Relaxed structures from a DFT study of these cases:
- tetrakis(dimethylamido)hafnium adsorbed on a full inhibitor layer of 3-hexyne (bound by hexyne + H* → C6H11*; 2.7 per nm²) on amorphous TiO2 with 4.1 OH per nm²
- the reaction O-[C6H11]* + Hf(NMe2)4 → O-Hf(NMe2)3* + [C6H11]NMe2 (Hf(NMe2)4 = tetrakis(dimethylamido)hafnium) at a full inhibitor layer of 3-hexyne (bound by hexyne + H* → C6H11*; 2.7 per nm²) on amorphous TiO2 with 4.1 OH per nm²
- the reaction O-H* + Hf(NMe2)4 → O-Hf(NMe2)3* + HNMe2 (Hf(NMe2)4 = tetrakis(dimethylamido)hafnium) at a full inhibitor layer of 3-hexyne (bound by hexyne + H* → C6H11*; 2.7 per nm²) on amorphous TiO2 with 4.1 OH per nm²
- tetrakis(dimethylamido)hafnium adsorbed on a full inhibitor layer of 3-hexyne (bound by hexyne + H* → C6H11*; 2.7 per nm²), less one molecule per cell, on amorphous TiO2 with 4.1 OH per nm²
- the reaction O-H* + Hf(NMe2)4 → O-Hf(NMe2)3* + HNMe2 (Hf(NMe2)4 = tetrakis(dimethylamido)hafnium) at a full inhibitor layer of 3-hexyne (bound by hexyne + H* → C6H11*; 2.7 per nm²), less one molecule per cell, on amorphous TiO2 with 4.1 OH per nm²
- the reaction O-[C6H11]* + Hf(NMe2)4 → O-Hf(NMe2)3* + [C6H11]NMe2 (Hf(NMe2)4 = tetrakis(dimethylamido)hafnium) at a full inhibitor layer of 3-hexyne (bound by hexyne + H* → C6H11*; 2.7 per nm²), less one molecule per cell, on amorphous TiO2 with 4.1 OH per nm²

They can include metastable forms and reference structures, such as a clean host or a free molecule. Learned potentials proposed many of the starting structures, and made any amorphous part.

A slab (C32H70HfN4O75Ti36), relaxed in r2SCAN+rVV10 with the first 47 atoms held:
218
Lattice="13 0 0 -6.5 11.2583 0 0 0 32.5" pbc="T T F"
O 7.145 3.862 6
O -3.152 5.491 6.403
O 4.19 3.112 6.476
O 3.922 0.177 6.751
Ti 8.773 4.061 6.781
O -2.293 8.465 6.923
O 9.6 2.466 7.042
Ti 5.65 3.967 7.07
Ti -2.344 6.75 7.476
Ti 3.905 1.723 7.724
O 5.365 5.664 7.66
Ti -2.189 10.043 7.885
O -0.652 6.258 7.987
Ti 9.406 1.253 8.396
O 8.118 4.448 8.43
O 4.618 8.38 8.356
O 4.009 11.092 8.418
O 5.609 2.754 8.466
O 7.615 0.843 8.588
O 2.293 1.978 8.579
O -0.467 9.516 8.633
O -3.709 9.711 8.83
Ti 5.281 6.845 9.042
O 4.681 0.531 9.054
O -3.212 6.684 9.059
O 7.301 7.459 9.077
O 1.489 4.777 9.332
O 6.505 10.214 9.358
Ti 4.756 9.804 9.48
Ti 6.247 1.338 9.596
Ti 8.244 5.801 9.605
Ti 0.101 5.889 9.558
Ti -5.105 9.102 9.731
O 9.809 2.031 9.945
O 3.756 6.204 9.909
Ti 1.299 1.832 10.098
Ti 0.307 9.35 10.187
O 2.165 9.78 10.227
O -0.526 1.768 10.281
O 6.402 5.481 10.282
O 0.693 7.411 10.531
Ti 2.87 4.807 10.566
O -1.097 5.112 10.661
O 4.293 3.589 10.766
O 5.373 8.192 10.752
O -0.17 11.157 10.923
O 1.778 0.325 10.963
O 6.791 2.576 11.068
Ti 10.987 1.421 11.198
O 8.896 5.048 11.161
O 1.804 3.091 11.33
O -1.383 8.986 11.296
O 4.394 10.719 11.273
Ti 5.807 4.253 11.439
O -4.393 8.765 11.433
Ti -2.452 4.957 11.833
Ti 2.671 10.137 11.959
O 10.685 3.057 12.142
O 1.956 5.515 12.112
O 8.79 0.729 12.155
O 4.679 5.607 12.344
Ti 1.516 7.303 12.299
O 3.128 8.137 12.342
Ti -2.856 8.58 12.343
Ti 5.079 7.524 12.374
O 0.938 9.356 12.437
O -2.444 6.775 12.525
Ti -0.745 10.413 12.618
Ti 2.14 0.058 12.731
Ti 7.478 1.857 12.68
O -2.699 10.595 12.756
O 6.794 6.972 13.025
O 11.915 1.19 13.089
Ti 1.868 3.402 13.2
O 6.29 3.88 13.317
O 6.28 0.742 13.446
O 2.185 1.643 13.537
O 5.468 8.96 13.518
O -5.576 10.33 13.665
O -2.16 4.769 13.766
Ti -1.471 2.996 13.867
O 0.504 6.936 13.874
O 0.266 3.633 13.964
H 0.247 6.008 13.997
O -1.14 9.174 14.004
O 3.482 10.477 14.014
Ti 5.429 10.817 13.957
O 8.368 2.623 14.131
O -3.786 8.169 14.08
Ti 7.288 8.322 14.094
O 3.234 4.006 14.247
Ti 4.727 4.99 14.159
Ti -2.901 6.436 14.431
O 4.223 6.715 14.617
H 7.151 0.394 14.911
Ti 7.439 4.194 15.011
O 8.587 5.565 15.002
Ti -0.382 8.281 15.346
O 10.709 2.48 15.364
H 5.081 0.063 15.456
H 1.057 1.656 15.46
O 1.414 8.87 15.459
O 7.888 0.351 15.551
O 5.871 4.888 15.611
O -1.603 6.827 15.558
Ti 2.728 10.038 15.636
O 5.814 11.215 15.633
O 6.689 7.923 15.749
H 3.945 1.319 15.906
Ti 9.01 1.906 15.862
Ti 4.938 7.443 16.135
C 4.627 0.565 16.305
O 4.014 8.966 16.385
C 0.942 1.496 16.529
O 7.957 3.188 16.503
H -3.385 10.31 16.571
C 0.06 0.292 16.717
O 9.854 0.35 16.85
H -0.511 3.092 16.843
O -0.963 9.123 16.833
H 5.414 1.075 16.867
H 1.938 1.254 16.901
H 1.175 3.591 16.976
C 0.472 2.785 17.2
H 3.534 3.448 17.18
C -2.614 10.811 17.174
H 2.238 7.632 17.545
H 7.292 5.718 17.626
H 10.555 2.615 17.71
H 5.152 3.851 17.737
O 4.538 6.501 17.653
C -1.723 9.751 17.748
H 5.793 9.962 17.818
C 6.477 10.806 17.827
H 1.287 10.024 17.879
H 3.364 0.053 17.989
H 9.03 5.667 17.957
C 4.143 3.612 18.073
C 2.219 6.686 18.076
H 0.094 6.753 18.117
C 9.837 0.706 18.166
C 3.381 6.022 18.195
H 0.414 2.671 18.284
C 8.038 5.465 18.391
C 10.147 1.978 18.493
H 0.74 5.185 18.514
H 4.178 2.674 18.634
H 7.966 4.394 18.578
C 0.903 6.256 18.663
H 7.107 7.981 18.674
C 3.56 4.731 18.933
H 3.574 10.02 18.925
C 1.464 10.45 18.871
H 7.278 0.035 18.977
H 1.331 0.72 18.994
H -4.146 7.949 18.974
C -1.635 9.395 19.041
C 2.911 10.877 19.092
C -5.748 11.056 19.076
H -5.016 10.249 19.204
H 2.595 4.426 19.342
H -2.137 4.526 19.281
H -0.968 8.567 19.268
C 7.879 7.642 19.383
N 7.82 6.214 19.603
H 1.176 9.686 19.592
C 10.015 2.609 19.845
H 4.22 4.927 19.79
H -2.778 10.979 19.929
H 8.996 2.986 19.989
H -0.978 3.435 20.046
H 5.992 3.622 19.992
C -2.018 3.769 20.061
H 3.051 11.2 20.124
H 6.895 2.127 20.227
C 0.755 6.569 20.156
C -2.307 10.034 20.214
H 12.166 0.69 20.258
H 7.729 8.191 20.324
C 6.368 11.114 20.322
H 0.934 7.627 20.359
H 5.292 7.804 20.368
H 5.786 10.196 20.43
H -0.246 6.316 20.515
H 10.159 1.86 20.629
H -3.117 9.391 20.582
H 1.48 6.002 20.745
C 6.36 2.931 20.759
H 3.722 7.124 20.781
H -2.207 4.25 21.024
H -0.544 10.974 21.08
H 5.479 2.477 21.242
C 4.694 7.423 21.2
H -6.03 11.238 21.224
H -2.929 6.988 21.439
C -1.333 10.277 21.369
Hf 7.257 5.64 21.452
N 7.216 3.62 21.701
H -0.857 9.342 21.677
N 5.36 6.313 21.849
H 4.505 8.256 21.896
H -1.85 10.691 22.237
H 8.33 1.917 22.265
H 3.566 5.366 22.454
C -3.139 7.02 22.512
C 7.745 2.737 22.71
N 8.588 6.395 22.797
H -3.12 8.074 22.831
C 4.522 5.724 22.871
H -2.311 6.513 23.03
H 6.945 2.268 23.304
H 5.018 4.865 23.334
H 8.4 3.285 23.391
H 4.275 6.441 23.67
C 8.26 6.453 24.206
H 7.288 5.986 24.399
H 8.205 7.488 24.577
H 9.006 5.924 24.819

A slab (C32H70HfN4O75Ti36), relaxed in r2SCAN+rVV10 with the first 47 atoms held:
218
Lattice="13 0 0 -6.5 11.2583 0 0 0 32.5" pbc="T T F"
O 7.145 3.862 6
O -3.152 5.491 6.403
O 4.19 3.112 6.476
O 3.922 0.177 6.751
Ti 8.773 4.061 6.781
O -2.293 8.465 6.923
O 9.6 2.466 7.042
Ti 5.65 3.967 7.07
Ti -2.344 6.75 7.476
Ti 3.905 1.723 7.724
O 5.365 5.664 7.66
Ti -2.189 10.043 7.885
O -0.652 6.258 7.987
Ti 9.406 1.253 8.396
O 8.118 4.448 8.43
O 4.618 8.38 8.356
O 4.009 11.092 8.418
O 5.609 2.754 8.466
O 7.615 0.843 8.588
O 2.293 1.978 8.579
O -0.467 9.516 8.633
O -3.709 9.711 8.83
Ti 5.281 6.845 9.042
O 4.681 0.531 9.054
O -3.212 6.684 9.059
O 7.301 7.459 9.077
O 1.489 4.777 9.332
O 6.505 10.214 9.358
Ti 4.756 9.804 9.48
Ti 6.247 1.338 9.596
Ti 8.244 5.801 9.605
Ti 0.101 5.889 9.558
Ti -5.105 9.102 9.731
O 9.809 2.031 9.945
O 3.756 6.204 9.909
Ti 1.299 1.832 10.098
Ti 0.307 9.35 10.187
O 2.165 9.78 10.227
O -0.526 1.768 10.281
O 6.402 5.481 10.282
O 0.693 7.411 10.531
Ti 2.87 4.807 10.566
O -1.097 5.112 10.661
O 4.293 3.589 10.766
O 5.373 8.192 10.752
O -0.17 11.157 10.923
O 1.778 0.325 10.963
O 6.788 2.575 11.067
Ti 10.988 1.42 11.2
O 8.895 5.038 11.156
O 1.804 3.082 11.342
O -1.383 8.989 11.27
O 4.388 10.722 11.278
Ti 5.807 4.257 11.442
O -4.381 8.765 11.427
Ti -2.458 4.949 11.832
Ti 2.66 10.15 11.965
O 10.693 3.052 12.139
O 1.959 5.517 12.101
O 8.768 0.739 12.166
Ti 1.523 7.3 12.288
O 3.128 8.136 12.35
Ti -2.831 8.575 12.331
O 4.687 5.597 12.364
Ti 5.079 7.514 12.37
O 0.935 9.364 12.443
O -2.441 6.764 12.521
Ti -0.754 10.434 12.609
Ti 2.135 0.066 12.726
Ti 7.462 1.883 12.694
O -2.699 10.615 12.738
O 6.806 6.988 12.99
O 11.894 1.185 13.108
Ti 1.844 3.385 13.212
O 6.322 3.871 13.308
O 6.253 0.764 13.445
O 5.444 8.945 13.536
O 2.131 1.631 13.581
O -5.596 10.326 13.62
O -2.244 4.74 13.776
Ti -1.493 2.991 13.882
O 0.521 6.906 13.861
O -1.173 9.138 13.934
O 0.231 3.665 13.955
H 0.271 5.974 13.977
Ti 7.308 8.345 14.045
O 3.46 10.472 14.017
Ti 5.411 10.804 13.968
O -3.781 8.177 14.058
O 8.375 2.623 14.16
O 3.221 3.997 14.231
Ti 4.735 4.956 14.183
Ti -2.937 6.432 14.423
O 4.276 6.675 14.663
H 7.15 0.422 14.839
Ti 7.458 4.179 15.046
O 8.532 5.607 15.028
Ti -0.387 8.26 15.278
O 10.726 2.443 15.398
O 7.862 0.363 15.507
O -1.611 6.816 15.507
O 1.371 8.861 15.498
H -3.196 10.166 15.461
O 5.852 4.749 15.642
Ti 2.689 10.038 15.636
O 6.749 8.001 15.723
O 5.802 11.145 15.654
H 1.354 1.354 15.786
Ti 9.019 1.895 15.877
H 3.792 1.275 16.009
H 5.272 0.317 16.096
Ti 5.013 7.524 16.112
H -0.008 2.315 16.29
O 3.968 8.965 16.375
C -3.03 10.443 16.51
C 4.294 0.471 16.553
C 0.685 1.538 16.633
O 8.046 3.216 16.552
O -1.075 9.094 16.741
C -0.12 0.287 16.823
O 9.739 0.299 16.9
H 0.591 4.806 16.947
H -4.015 10.594 16.958
C -2.347 9.288 17.181
H 2.348 7.01 17.395
H 2.086 2.925 17.473
H -0.169 6.302 17.497
H 4.463 0.804 17.579
O 4.848 6.627 17.674
H 8.188 6.572 17.654
H 0.723 10.557 17.73
C 1.487 2.075 17.81
H 10.861 2.309 17.84
C 0.259 5.355 17.832
H 5.494 9.954 17.763
C 6.136 10.814 17.921
H 4.737 3.346 18.008
H -4.898 9.071 18.032
C 2.579 6.245 18.137
C -2.853 8.451 18.098
C 9.671 0.647 18.222
H 2.175 1.332 18.212
H 6.159 4.357 18.216
H -0.553 4.789 18.298
C 3.874 5.978 18.366
H -2.185 7.668 18.453
C 10.263 1.796 18.593
H 0.846 2.423 18.62
C -4.247 8.429 18.63
C 5.305 3.928 18.738
C 8.184 7.01 18.655
C 1.41 5.594 18.805
C 0.92 10.87 18.756
H 6.944 0.585 18.899
H 2.866 9.951 18.916
H 7.154 6.999 19.016
H 10.155 4.474 19.14
C 2.414 10.94 19.075
H 1.717 4.649 19.26
H 8.78 6.37 19.308
C 6.535 11.079 19.343
H 8.562 3.798 19.441
C 4.433 5.015 19.367
H 0.428 10.146 19.407
H 5.67 3.25 19.513
H -5.377 11.072 19.458
H -0.291 0.82 19.642
H 1.04 6.221 19.628
H -4.264 8.828 19.654
H -3.338 11.143 19.678
C 9.582 3.849 19.829
C 10.198 2.453 19.93
H 3.624 4.566 19.945
H 4.337 1.176 19.966
H 6.245 9.04 20.027
H 5.039 5.596 20.074
H 2.565 11.19 20.126
H -1.7 10.738 20.185
C 3.985 0.202 20.335
H 11.213 2.543 20.34
H 4.839 10.079 20.251
C 5.929 10.052 20.293
H 9.63 1.846 20.638
H 7.257 2.101 20.815
H 9.562 4.343 20.803
H 0.647 3.601 20.858
H 0.992 1.917 21.302
H 6.741 4.463 21.324
H 6.232 10.243 21.324
N 3.579 0.289 21.724
H 6.436 0.826 21.732
C 0.984 2.944 21.675
H -4.266 9.918 21.718
C 6.821 1.849 21.795
H 2.182 5.407 21.846
H -2.601 9.499 22.139
N 5.776 2.779 22.173
N 2.296 3.307 22.162
C -3.371 10.279 22.246
C 6.298 4.124 22.274
H 7.648 1.85 22.524
H 0.223 3.013 22.47
H 5.511 4.834 22.54
Hf 3.885 2.097 22.585
C 2.336 4.671 22.649
H 7.086 4.195 23.04
H 3.307 4.893 23.109
H -3.616 10.372 23.306
H 1.568 4.851 23.418
N 3.761 1.788 24.588
H 1.691 2.112 24.712
H 5.816 1.433 24.837
C 4.898 1.472 25.428
C 2.537 1.863 25.357
H 4.776 0.499 25.926
H 2.311 0.908 25.855
H 2.597 2.63 26.145
H 5.041 2.225 26.218

A slab (C32H70HfN4O75Ti36), relaxed in r2SCAN+rVV10 with the first 47 atoms held:
218
Lattice="13 0 0 -6.5 11.2583 0 0 0 32.5" pbc="T T F"
O 7.145 3.862 6
O -3.152 5.491 6.403
O 4.19 3.112 6.476
O 3.922 0.177 6.751
Ti 8.773 4.061 6.781
O -2.293 8.465 6.923
O 9.6 2.466 7.042
Ti 5.65 3.967 7.07
Ti -2.344 6.75 7.476
Ti 3.905 1.723 7.724
O 5.365 5.664 7.66
Ti -2.189 10.043 7.885
O -0.652 6.258 7.987
Ti 9.406 1.253 8.396
O 8.118 4.448 8.43
O 4.618 8.38 8.356
O 4.009 11.092 8.418
O 5.609 2.754 8.466
O 7.615 0.843 8.588
O 2.293 1.978 8.579
O -0.467 9.516 8.633
O -3.709 9.711 8.83
Ti 5.281 6.845 9.042
O 4.681 0.531 9.054
O -3.212 6.684 9.059
O 7.301 7.459 9.077
O 1.489 4.777 9.332
O 6.505 10.214 9.358
Ti 4.756 9.804 9.48
Ti 6.247 1.338 9.596
Ti 8.244 5.801 9.605
Ti 0.101 5.889 9.558
Ti -5.105 9.102 9.731
O 9.809 2.031 9.945
O 3.756 6.204 9.909
Ti 1.299 1.832 10.098
Ti 0.307 9.35 10.187
O 2.165 9.78 10.227
O -0.526 1.768 10.281
O 6.402 5.481 10.282
O 0.693 7.411 10.531
Ti 2.87 4.807 10.566
O -1.097 5.112 10.661
O 4.293 3.589 10.766
O 5.373 8.192 10.752
O -0.17 11.157 10.923
O 1.778 0.325 10.963
O 6.792 2.58 11.058
Ti 10.987 1.422 11.2
O 8.9 5.049 11.16
O 1.804 3.089 11.331
O -1.375 8.984 11.306
O 4.398 10.719 11.278
Ti 5.808 4.256 11.44
O -4.4 8.749 11.43
Ti -2.451 4.954 11.836
Ti 2.67 10.136 11.962
O 10.683 3.058 12.146
O 1.957 5.512 12.111
O 8.787 0.726 12.151
Ti 1.518 7.303 12.297
Ti -2.859 8.573 12.328
O 4.687 5.601 12.361
Ti 5.085 7.515 12.372
O 3.131 8.13 12.351
O 0.942 9.354 12.438
O -2.436 6.772 12.527
Ti -0.748 10.414 12.628
Ti 2.146 0.074 12.73
Ti 7.473 1.86 12.668
O -2.702 10.582 12.76
O 6.814 6.983 12.995
O 11.906 1.195 13.089
Ti 1.86 3.413 13.2
O 6.319 3.878 13.306
O 6.273 0.755 13.439
O 2.173 1.652 13.55
O 5.465 8.949 13.525
O -5.583 10.341 13.633
O -2.182 4.762 13.777
Ti -1.48 2.993 13.88
O 0.495 6.929 13.862
Ti 5.413 10.814 13.945
O 0.253 3.648 13.957
H 0.229 6.002 13.973
Ti 7.316 8.346 14.043
O -1.097 9.217 14.046
O 3.477 10.47 14.017
O 8.379 2.604 14.126
O -3.762 8.187 14.065
O 3.229 4.014 14.24
Ti 4.742 4.97 14.181
Ti -2.907 6.437 14.433
O 4.285 6.689 14.66
H 7.183 0.36 14.838
Ti 7.462 4.172 15.012
O 8.569 5.578 15.007
O 10.718 2.457 15.385
Ti -0.351 8.275 15.358
O 7.884 0.316 15.519
H 0.889 1.792 15.482
O 1.459 8.809 15.481
H 3.785 1.259 15.639
O 5.876 4.775 15.634
O -1.617 6.847 15.554
Ti 2.733 10.02 15.649
O 5.798 11.214 15.619
O 6.773 7.977 15.719
H 5.357 0.479 15.778
Ti 9.013 1.873 15.845
H -3.049 10.074 15.966
Ti 5.036 7.51 16.121
C 4.44 0.708 16.318
O 4.052 8.985 16.389
C 0.848 1.561 16.544
O 8.016 3.17 16.507
C 0.025 0.312 16.707
H 1.878 1.34 16.832
O -0.895 9.134 16.849
C -2.71 10.675 16.818
O 9.793 0.332 16.898
H -0.616 3.106 17.015
H 4.703 1.36 17.154
H 1.073 3.613 17.152
C 0.379 2.787 17.325
H -3.593 10.889 17.42
H 0.168 5.686 17.55
C -1.751 9.84 17.611
O 4.862 6.62 17.689
H 2.425 7.383 17.737
H 5.188 3.795 17.767
H 5.844 9.926 17.784
C 6.484 10.801 17.803
H 10.304 2.592 17.916
H 7.247 5.457 17.851
H 9.007 5.327 17.98
H 1.37 9.855 17.96
C 9.83 0.583 18.246
H 3.557 3.339 18.271
H -0.024 7.291 18.257
H 0.347 2.59 18.399
C 2.632 6.572 18.434
C 3.889 6.11 18.491
C 0.157 6.24 18.492
C 4.531 3.684 18.63
C 8.067 5.252 18.551
H 7.292 7.841 18.606
C 10.042 1.843 18.664
H -3.935 7.774 18.721
H 3.777 9.857 18.787
H 1.395 0.685 18.921
H 7.963 4.22 18.891
C -1.651 9.779 18.949
C 1.65 10.124 18.984
C -5.726 11.054 19.039
H -0.692 5.883 19.077
C 3.08 10.642 19.097
C 1.474 6.076 19.246
H -5.036 10.215 19.179
H 4.947 2.911 19.282
C 8.13 7.552 19.258
H 0.933 10.876 19.315
H 3.479 0.086 19.423
C 4.391 5.012 19.377
H -0.902 9.106 19.357
H 1.616 5.026 19.519
H -2.396 4.367 19.625
H 1.52 9.226 19.591
N 8.045 6.162 19.667
H 5.369 5.326 19.758
C -2.4 10.61 19.936
C 9.956 2.354 20.07
H -1.083 3.304 20.137
H 8.103 8.215 20.139
H 3.303 10.884 20.137
H 12.26 0.798 20.223
H 3.729 4.9 20.238
H 1.405 6.627 20.195
H 5.681 0.779 20.347
H 8.927 2.661 20.298
C 10.867 3.555 20.307
C 6.42 11.191 20.298
H 5.799 10.306 20.443
H 5.518 7.824 20.465
H -3.08 9.982 20.529
H 10.191 1.557 20.782
H -2.313 6.985 20.755
C 5.043 0.083 20.895
H 0.55 0.05 21.183
H -2.237 3.931 21.326
H 6.022 3.83 21.431
H 4.186 7.183 21.433
H -0.806 10.639 21.421
C 5.167 7.682 21.491
H 4.485 0.65 21.642
H 7.004 2.372 21.642
Hf 7.888 6.066 21.671
C -2.241 7.256 21.812
H -1.989 8.327 21.868
H 4.994 8.677 21.933
C 6.715 3.325 22.113
H -1.39 6.704 22.242
N 6.115 6.91 22.262
N 7.868 4.157 22.392
N -3.478 6.96 22.504
H 9.172 2.57 22.902
H 6.155 3.076 23.028
C 8.776 3.512 23.312
H 9.622 4.165 23.536
H 4.661 6.202 23.629
C 5.644 6.698 23.615
C -3.445 7.411 23.878
H -3.282 8.498 23.95
H 6.336 6.058 24.173
H 5.54 7.642 24.172
H 8.279 3.26 24.262
H -2.64 6.923 24.449
H 8.611 7.189 24.385

A slab (C30H63HfN3O75Ti36), relaxed in r2SCAN+rVV10 with the first 47 atoms held:
208
Lattice="13 0 0 -6.5 11.2583 0 0 0 32.5" pbc="T T F"
O 7.145 3.862 6
O -3.152 5.491 6.403
O 4.19 3.112 6.476
O 3.922 0.177 6.751
Ti 8.773 4.061 6.781
O -2.293 8.465 6.923
O 9.6 2.466 7.042
Ti 5.65 3.967 7.07
Ti -2.344 6.75 7.476
Ti 3.905 1.723 7.724
O 5.365 5.664 7.66
Ti -2.189 10.043 7.885
O -0.652 6.258 7.987
Ti 9.406 1.253 8.396
O 8.118 4.448 8.43
O 4.618 8.38 8.356
O 4.009 11.092 8.418
O 5.609 2.754 8.466
O 7.615 0.843 8.588
O 2.293 1.978 8.579
O -0.467 9.516 8.633
O -3.709 9.711 8.83
Ti 5.281 6.845 9.042
O 4.681 0.531 9.054
O -3.212 6.684 9.059
O 7.301 7.459 9.077
O 1.489 4.777 9.332
O 6.505 10.214 9.358
Ti 4.756 9.804 9.48
Ti 6.247 1.338 9.596
Ti 8.244 5.801 9.605
Ti 0.101 5.889 9.558
Ti -5.105 9.102 9.731
O 9.809 2.031 9.945
O 3.756 6.204 9.909
Ti 1.299 1.832 10.098
Ti 0.307 9.35 10.187
O 2.165 9.78 10.227
O -0.526 1.768 10.281
O 6.402 5.481 10.282
O 0.693 7.411 10.531
Ti 2.87 4.807 10.566
O -1.097 5.112 10.661
O 4.293 3.589 10.766
O 5.373 8.192 10.752
O -0.17 11.157 10.923
O 1.778 0.325 10.963
O 6.813 2.595 11.044
Ti 10.989 1.397 11.193
O 8.922 5.066 11.166
O 1.804 3.085 11.327
O -1.356 8.989 11.346
O 4.392 10.708 11.265
Ti 5.805 4.256 11.435
O -4.465 8.734 11.435
Ti -2.427 4.928 11.836
Ti 2.662 10.105 11.948
O 10.718 3.041 12.142
O 1.962 5.472 12.143
O 8.808 0.711 12.181
Ti -2.894 8.551 12.251
O 4.679 5.607 12.357
Ti 1.521 7.299 12.41
Ti 5.068 7.523 12.362
O 3.145 8.154 12.361
O 0.939 9.392 12.392
O -2.347 6.769 12.501
Ti 7.495 1.862 12.638
Ti -0.733 10.437 12.648
Ti 2.171 0.068 12.738
O -2.69 10.474 12.828
O 6.81 6.987 12.972
O 11.87 1.139 13.105
Ti 1.887 3.448 13.193
O 6.309 3.906 13.306
O 6.222 0.838 13.386
O 2.287 1.664 13.486
O 5.5 8.977 13.476
O -5.554 10.37 13.678
O -2.132 4.743 13.792
Ti -1.456 2.951 13.871
O 0.283 3.494 13.977
O -3.716 8.175 13.985
Ti 7.335 8.351 13.992
Ti 5.366 10.786 14.012
O 8.408 2.669 14.07
O 0.862 7.294 14.061
Ti 4.758 4.977 14.164
O 3.465 10.422 14.167
O 3.254 4.014 14.277
O -0.762 9.494 14.29
Ti -2.803 6.46 14.363
O 4.295 6.702 14.649
H 7.143 0.394 14.812
Ti 7.516 4.276 14.945
O 8.614 5.676 14.871
O 10.754 2.346 15.379
Ti -0.142 8.253 15.356
H -2.994 9.639 15.404
O 7.878 0.369 15.453
H 1.202 1.433 15.495
O -1.516 6.986 15.465
H 3.789 0.762 15.604
O 5.946 4.927 15.612
O 6.793 7.961 15.668
O 5.775 11.141 15.705
Ti 9.019 1.917 15.753
Ti 2.81 10.02 15.879
Ti 5.124 7.362 16.142
H 5.266 0.014 16.204
C 4.199 0.132 16.396
O 8.183 3.354 16.41
O 1.391 8.941 16.414
O 4.12 8.876 16.37
C -2.996 10.028 16.424
C 0.991 1.345 16.561
H -0.416 3.014 16.658
H -4.045 10.124 16.715
C 0.055 0.192 16.766
H 1.281 3.44 16.901
O 9.66 0.272 17.026
H 1.938 1.095 17.04
C 0.519 2.686 17.109
O -0.953 8.978 17.135
H 8.899 6.099 17.16
H 4.087 0.671 17.339
H 6.352 2.051 17.253
C -2.322 9.023 17.308
H -0.692 6.327 17.517
H 0.621 5.161 17.72
H 8.043 8.441 17.717
H 3.966 4.218 17.817
O 5.049 6.549 17.763
H 0.779 11.181 17.796
H 5.812 9.884 17.922
C 6.49 10.73 17.895
C 9.099 0.974 18.076
C 8.497 6.368 18.134
H 0.37 2.646 18.191
H 7.453 6.06 18.151
C -2.878 8.178 18.18
C 6.659 1.9 18.284
H 10.947 1.887 18.306
C -0.041 5.851 18.253
C 7.645 0.736 18.434
C -4.318 7.865 18.388
H 7.068 2.843 18.64
Hf 0.621 8.789 18.622
C 9.921 1.86 18.669
H -2.191 7.534 18.725
H 3.489 8.097 18.674
C 4.371 4.539 18.774
C 4.991 5.728 18.833
H 5.769 1.669 18.866
H 3.265 2.013 18.863
H -0.69 5.247 18.908
H 9.044 5.794 18.886
N 0.721 6.82 19.018
H -4.694 10.521 19
H -1.618 11.01 19.017
H 4.213 9.662 19.072
C -5.673 11.013 19.104
H 1.046 0.822 19.172
H 9.353 3.771 19.352
H -4.626 8.1 19.418
C 3.541 8.874 19.438
H 7.621 0.404 19.471
H 2.091 3.116 19.574
C 3.053 2.627 19.742
H 2.161 5.431 19.672
C 9.563 2.781 19.779
H 6.11 7.23 19.792
N 2.229 9.385 19.76
C 4.156 3.651 19.967
C -1.583 10.57 20.014
H 7.266 4.852 20.087
C 1.461 6.17 20.078
C 5.631 6.293 20.081
N -0.664 9.462 20.059
H 5.078 3.121 20.23
H 8.64 2.459 20.269
H -1.382 3.229 20.321
H 4.013 8.438 20.328
H -2.609 10.258 20.264
H 6.48 9.474 20.38
C 6.677 10.548 20.402
H 2.95 1.957 20.599
H 5.72 11.05 20.564
H 5.198 0.106 20.728
H 2.033 6.9 20.652
C 10.692 2.903 20.801
H 3.912 4.262 20.845
C 6.642 5.393 20.798
H 0.781 5.644 20.767
H 4.836 6.561 20.787
H 2.959 11.103 20.766
C 2.31 10.226 20.93
H 1.321 10.573 21.23
H 10.888 1.943 21.283
C -0.772 8.769 21.326
H -5.679 10.756 21.259
H 6.156 4.661 21.441
H 7.297 5.999 21.427
H -0.013 7.992 21.418
H -1.761 8.295 21.438
H 10.441 3.628 21.576
H 2.746 9.673 21.778
H -0.649 9.46 22.175
